Relaxed structures: I4/mmm In(101) on Fm-3m BaF2(111)

7 cells of In(101) on 4 of BaF2(111), with [3-1-3] along [10-1]; the film is strained by −0.5% and −1.1% in the plane and +1.6% along its normal. The learned potential PET-MAD placed the film on the substrate, for up to three pairs of terminations. DFT then relaxed up to 6 Å on each side of the interface, with the rest of the substrate held and the rest of the film rigid, and the same atoms of each slab alone.

The interface (Ba24F48In35), relaxed in r2SCAN+rVV10:
107
Lattice="8.7048 0 0 -4.3524 7.5386 0 0 0 46.08" pbc="T T F"
F -2.176 3.768 6.51
F 2.177 3.768 6.51
F -4.352 7.537 6.51
F 0.001 7.537 6.51
Ba 2.173 1.251 7.335
Ba 6.526 1.251 7.335
Ba -0.003 5.02 7.335
Ba 4.349 5.02 7.335
F -0.001 2.509 8.243
F 4.352 2.509 8.243
F -2.177 6.278 8.243
F 2.175 6.278 8.243
F 2.177 1.258 9.979
F 6.529 1.258 9.979
F 0.001 5.028 9.979
F 4.353 5.028 9.979
Ba -0.005 2.512 10.889
Ba 4.348 2.512 10.889
Ba -2.181 6.282 10.889
Ba 2.172 6.282 10.889
F 0 0 11.79
F 4.352 0 11.79
F -2.176 3.769 11.79
F 2.176 3.769 11.79
F 0 2.513 13.567
F 4.352 2.513 13.567
F -2.176 6.282 13.567
F 2.176 6.282 13.567
Ba 0 0 14.456
Ba 4.352 0 14.456
Ba -2.176 3.769 14.456
Ba 2.176 3.769 14.456
F 2.176 1.256 15.344
F 6.529 1.256 15.344
F 0 5.026 15.344
F 4.352 5.026 15.344
F 0 0 17.121
F 4.352 0 17.121
F -2.176 3.769 17.121
F 2.176 3.769 17.121
Ba 2.176 1.256 18.009
Ba 6.529 1.256 18.009
Ba 0 5.026 18.009
Ba 4.352 5.026 18.009
F 0 2.513 18.898
F 4.352 2.513 18.898
F -2.176 6.282 18.898
F 2.176 6.282 18.898
F 2.176 1.256 20.675
F 6.529 1.256 20.675
F 0 5.026 20.675
F 4.352 5.026 20.675
Ba -0.001 2.51 21.571
Ba 4.351 2.514 21.57
Ba -2.183 6.285 21.572
Ba 2.176 6.287 21.571
F 8.702 0.002 22.488
F -2.175 3.772 22.479
F 2.172 3.775 22.477
F -0.005 7.537 22.478
F -0.006 2.483 24.226
F 4.345 2.518 24.215
F -2.219 6.308 24.228
F 2.195 6.315 24.226
Ba -2.171 3.775 25.118
Ba 2.164 3.793 25.114
Ba -0.022 7.535 25.119
Ba 8.694 0.009 25.159
F -0.008 5.033 25.77
F 2.179 1.297 25.988
F 6.48 1.269 25.995
F 4.358 5.008 25.975
In 5.782 1.357 28.576
In 2.548 1.86 28.585
In 4.624 4.402 28.594
In -0.417 3.268 28.832
In 1.649 5.679 28.782
In -1.466 6.282 28.823
In 8.652 0.013 29.005
In 4.409 2.414 31.389
In 1.356 3.491 31.445
In -1.843 4.546 31.434
In 1.938 0.283 31.483
In 7.458 1.368 31.507
In 3.77 5.586 31.487
In 0.648 6.76 31.473
In 3.962 0.518 34.127
In 0.853 1.595 34.127
In 6.449 2.672 34.127
In 3.34 3.749 34.127
In 0.231 4.826 34.127
In -2.877 5.903 34.127
In 2.718 6.98 34.127
In 5.812 0.871 36.805
In 2.703 1.948 36.805
In -0.406 3.025 36.805
In 5.19 4.101 36.805
In 2.081 5.178 36.805
In -1.028 6.255 36.805
In -4.136 7.332 36.805
In 2.062 0.154 39.534
In 7.658 1.231 39.534
In 4.549 2.308 39.534
In 1.44 3.385 39.534
In -1.669 4.462 39.534
In 3.927 5.539 39.534
In 0.818 6.615 39.534

The strained slab of I4/mmm In(101) alone (In35), relaxed in r2SCAN+rVV10:
35
Lattice="8.7048 0 0 -4.3524 7.5386 0 0 0 24" pbc="T T F"
In 8.561 0.105 6.643
In 5.452 1.182 6.643
In 2.343 2.259 6.643
In -0.766 3.336 6.643
In 4.83 4.413 6.643
In 1.722 5.49 6.643
In -1.387 6.567 6.643
In 1.822 0.369 9.323
In 7.418 1.446 9.323
In 4.309 2.523 9.323
In 1.2 3.6 9.323
In -1.909 4.677 9.323
In 3.687 5.754 9.323
In 0.578 6.831 9.323
In 3.718 0.699 11.981
In 0.61 1.776 11.981
In 6.205 2.853 11.981
In 3.097 3.93 11.981
In -0.012 5.007 11.981
In -3.121 6.084 11.981
In 2.475 7.161 11.981
In 5.568 1.051 14.658
In 2.459 2.128 14.658
In -0.649 3.205 14.658
In 4.947 4.282 14.658
In 1.838 5.359 14.658
In -1.271 6.436 14.658
In 4.325 7.513 14.658
In 1.818 0.334 17.387
In 7.414 1.411 17.387
In 4.305 2.488 17.387
In 1.196 3.565 17.387
In -1.912 4.642 17.387
In 3.684 5.719 17.387
In 0.575 6.796 17.387
